Relaxed structures: P21/m Ta2Se3(10-1) on C2/m Zn2V2O7(110)

3 cells of Ta2Se3(10-1) on 4 of Zn2V2O7(110), with [010] along [1-14]; the film is strained by +4.0% and −0.9% in the plane and −0.9% along its normal. The learned potential PET-MAD placed the film on the substrate, for up to three pairs of terminations. DFT then relaxed up to 6 Å on each side of the interface, with the rest of the substrate held and the rest of the film rigid, and the same atoms of each slab alone.

The interface (112 O, 36 Se, 24 Ta, 32 V and 32 Zn atoms), relaxed in r2SCAN+rVV10:
236
Lattice="9.1547 5.263 0 -1.561 10.5259 0 0 0 44.8" pbc="T T F"
O 3.79 7.652 7.046
O 8.758 7.651 7.046
O 3.01 12.915 7.046
O 7.978 12.915 7.046
O 1.923 5.341 7.178
O 6.89 5.341 7.178
O 1.142 10.604 7.178
O 6.11 10.604 7.178
Zn 0.999 3.667 7.686
Zn 5.967 3.667 7.686
Zn 0.219 8.93 7.686
Zn 5.186 8.93 7.686
V 2.689 6.684 7.9
V 7.657 6.684 7.9
V 1.908 11.947 7.9
V 6.876 11.947 7.9
O 2.31 2.457 8.654
O 1.53 7.72 8.654
O 6.498 7.72 8.654
O 5.717 12.983 8.654
O 3.637 6.012 9.216
O 8.604 6.012 9.216
O 2.856 11.275 9.216
O 7.824 11.275 9.216
O 0.381 3.949 9.54
O 5.348 3.949 9.54
O -0.4 9.212 9.54
O 4.568 9.212 9.54
V -0.548 5.05 10.426
V 4.419 5.051 10.426
V -1.329 10.313 10.426
V 3.639 10.313 10.426
Zn 1.823 2.77 10.682
Zn 1.043 8.033 10.682
Zn 6.01 8.033 10.682
Zn 5.23 13.296 10.682
O 1.154 0.965 11.228
O 0.373 6.228 11.228
O 5.341 6.228 11.228
O 4.56 11.491 11.228
O 3.063 4.314 11.259
O 2.282 9.577 11.259
O 7.25 9.577 11.259
O 6.469 14.84 11.259
O 0.576 3.763 12.087
O 5.543 3.763 12.087
O -0.205 9.025 12.087
O 4.763 9.025 12.087
O 2.533 7.128 12.226
O 7.501 7.128 12.226
O 1.753 12.391 12.226
O 6.72 12.391 12.226
Zn 1.846 5.306 12.633
Zn 6.813 5.306 12.633
Zn 1.065 10.569 12.633
Zn 6.033 10.569 12.633
V 4.232 3.072 12.993
V 3.452 8.335 12.993
V 8.419 8.335 12.993
V 7.639 13.598 12.993
O 3.314 4.16 13.922
O 2.533 9.423 13.922
O 7.501 9.423 13.922
O 6.72 14.686 13.922
O 0.142 2.174 14.208
O -0.638 7.437 14.208
O 4.329 7.437 14.208
O 3.549 12.7 14.208
O 1.158 5.451 14.495
O 6.126 5.451 14.495
O 0.378 10.714 14.495
O 5.345 10.714 14.495
V 1.02 1.276 15.423
V 0.239 6.539 15.423
V 5.207 6.539 15.423
V 4.427 11.802 15.423
Zn 2.626 4.305 15.783
Zn 1.846 9.568 15.783
Zn 6.813 9.568 15.783
Zn 6.033 14.831 15.783
O 1.939 2.483 16.191
O 1.158 7.746 16.191
O 6.126 7.746 16.191
O 5.345 13.009 16.191
O 3.882 5.856 16.347
O 8.85 5.856 16.347
O 3.101 11.12 16.347
O 8.069 11.12 16.347
O 1.37 5.299 17.101
O 6.338 5.299 17.101
O 0.59 10.562 17.101
O 5.557 10.562 17.101
O 4.094 3.409 17.257
O 3.314 8.672 17.257
O 8.281 8.672 17.257
O 7.501 13.935 17.257
Zn 2.626 6.85 17.664
Zn 7.594 6.85 17.664
Zn 1.846 12.113 17.664
Zn 6.813 12.113 17.664
V 0.045 4.617 18.024
V 5.013 4.617 18.024
V -0.735 9.88 18.024
V 4.232 9.88 18.024
O 4.094 5.705 18.953
O 9.062 5.705 18.953
O 3.314 10.967 18.953
O 8.281 10.967 18.953
O 0.923 3.719 19.239
O 5.89 3.719 19.239
O 0.142 8.982 19.239
O 5.11 8.981 19.239
O 2.719 1.733 19.526
O 1.939 6.996 19.526
O 6.906 6.996 19.526
O 6.126 12.258 19.526
V 1.801 2.821 20.455
V 1.02 8.084 20.455
V 5.988 8.084 20.455
V 5.207 13.346 20.455
Zn 3.407 5.85 20.815
Zn 8.374 5.85 20.815
Zn 2.626 11.113 20.815
Zn 7.594 11.113 20.815
O 2.872 3.986 21.139
O 6.967 9.236 21.225
O 1.989 9.27 21.224
O 4.71 7.343 21.331
O 6.17 14.501 21.261
O 0.53 2.084 21.405
O -0.276 7.436 21.42
O 3.897 12.658 21.366
O 0.062 4.818 22.094
O 2.27 6.796 22.166
O 6.452 11.951 22.231
O 1.389 12.087 22.217
O 4.372 10.028 22.255
O -0.869 10.209 22.326
O 7.282 6.674 22.371
Zn 4.208 3.121 22.613
O 5.167 4.845 22.625
Zn 7.53 13.658 22.609
Zn 3.445 8.352 22.663
Zn 8.289 8.41 22.698
V 1.51 0.973 23.045
V 1.18 5.71 23
V 5.569 10.783 23.169
V 6.125 5.941 23.451
O 2.266 4.503 23.667
O 6.785 9.624 23.841
O 0.517 2.061 23.977
O 5.163 7.181 24.022
O 0.448 6.494 24.238
O 0.754 10.619 24.359
O 4.838 11.534 24.445
O 2.92 8.815 24.608
O 7.182 13.514 24.6
O 4.267 3.019 24.688
O 6.961 5.104 24.822
V 3.091 4.225 25.203
V 1.71 9.703 25.474
Zn -0.602 7.19 25.683
Zn 4.176 7.593 25.692
V 6.84 9.482 25.667
O 3.633 5.704 25.762
Zn 3.644 12.232 25.809
V 6.217 14.369 25.761
Zn 0.468 2.324 25.949
O 7.818 8.131 25.863
O 1.877 3.602 26.142
O 0.696 8.567 26.141
O 5.27 9.147 26.168
O 7.486 10.964 26.187
O 2.303 10.954 26.586
O 5.107 13.351 26.701
O 7.363 14.899 26.883
Se 3.987 3.479 28.287
Se 1.031 5.481 28.267
Se 3.931 7.253 28.332
Se 0.886 1.718 28.375
Se 6.836 5.357 28.405
Se 7.11 9.082 28.694
Se 4.284 10.691 28.732
Se 1.081 8.971 28.832
Se 7.31 12.452 28.756
Ta -1.401 9.717 29.02
Ta 1.858 11.419 29.016
Ta 4.898 13.215 28.995
Ta 2.027 3.898 29.981
Ta 4.784 5.507 29.988
Ta 7.753 7.091 30.032
Ta 5.095 8.541 30.147
Ta -0.581 5.423 30.24
Ta 2.096 6.847 30.18
Ta 3.804 11.49 31.131
Ta 0.717 9.836 31.182
Ta 6.817 13.253 31.162
Se 2.956 1.752 31.434
Se 5.947 3.439 31.429
Se 8.994 5.21 31.491
Se 0.061 3.397 31.599
Se 6.011 6.857 31.813
Se 3.081 5.175 31.854
Se 3.17 8.947 31.931
Se 6.265 10.696 31.906
Se 0.145 7.241 31.979
Se 0.697 9.887 34.229
Se 3.749 11.641 34.229
Se 6.8 13.396 34.229
Se 2.396 3.051 34.346
Se 5.447 4.805 34.346
Se 8.499 6.559 34.346
Se -0.482 4.743 34.507
Se 2.57 6.498 34.507
Se 5.622 8.252 34.507
Ta 0.113 7.262 34.846
Ta 3.165 9.017 34.846
Ta 6.216 10.771 34.846
Ta -1.368 10.099 35.992
Ta 1.683 11.853 35.992
Ta 4.735 13.607 35.992
Ta 0.591 2.674 36.095
Ta 3.643 4.428 36.095
Ta 6.695 6.182 36.095
Ta 2.131 7.238 36.854
Ta 5.183 8.992 36.854
Ta 8.234 10.746 36.854
Se -0.28 7.934 37.384
Se 2.771 9.688 37.384
Se 5.823 11.443 37.384
Se 1.489 4.744 37.66
Se 4.541 6.498 37.66
Se 7.593 8.252 37.66
Se 1.425 0.954 37.777
Se 4.477 2.708 37.777
Se 7.528 4.463 37.777

The strained slab of P21/m Ta2Se3(10-1) alone (36 Se and 24 Ta atoms), relaxed in r2SCAN+rVV10:
60
Lattice="9.1547 5.263 0 -1.561 10.5259 0 0 0 23.04" pbc="T T F"
Se 0.898 5.39 6.741
Se 7.151 8.937 6.717
Se 0.947 1.676 6.843
Se 3.973 3.402 6.824
Se 7.009 5.222 6.899
Se 4.061 7.293 7.008
Se 1.103 8.976 7.222
Se 4.214 10.805 7.21
Se 7.233 12.535 7.231
Ta -1.307 9.737 7.723
Ta 1.771 11.424 7.724
Ta 4.842 13.276 7.725
Ta 1.907 3.775 8.426
Ta 4.686 5.324 8.45
Ta 2.07 6.731 8.511
Ta 8.056 7.365 8.495
Ta 8.16 10.339 8.619
Ta 5.5 8.935 8.661
Ta 0.748 9.725 9.729
Ta 3.788 11.485 9.733
Ta 6.815 13.274 9.727
Se 2.915 1.684 10.087
Se 5.93 3.46 10.104
Se 9.03 5.229 10.1
Se 6.089 6.911 10.063
Se 0.084 3.438 10.251
Se 2.984 5.14 10.271
Se 0.156 7.14 10.373
Se 3.224 8.931 10.395
Se 6.272 10.69 10.457
Se 0.725 9.86 12.736
Se 3.776 11.614 12.736
Se 6.828 13.369 12.736
Se 2.423 3.023 12.854
Se 5.475 4.778 12.854
Se 8.526 6.532 12.854
Se -0.454 4.716 13.015
Se 2.598 6.471 13.015
Se 5.649 8.225 13.015
Ta 0.141 7.235 13.353
Ta 3.192 8.99 13.353
Ta 6.244 10.744 13.353
Ta -1.341 10.071 14.5
Ta 1.711 11.826 14.5
Ta 4.762 13.58 14.5
Ta 0.619 2.647 14.602
Ta 3.671 4.401 14.602
Ta 6.722 6.155 14.602
Ta 2.159 7.211 15.362
Ta 5.21 8.965 15.362
Ta 8.262 10.719 15.362
Se -0.253 7.907 15.892
Se 2.799 9.661 15.892
Se 5.85 11.415 15.892
Se 1.517 4.716 16.168
Se 4.569 6.471 16.168
Se 7.62 8.225 16.168
Se 1.453 0.927 16.285
Se 4.504 2.681 16.285
Se 7.556 4.435 16.285
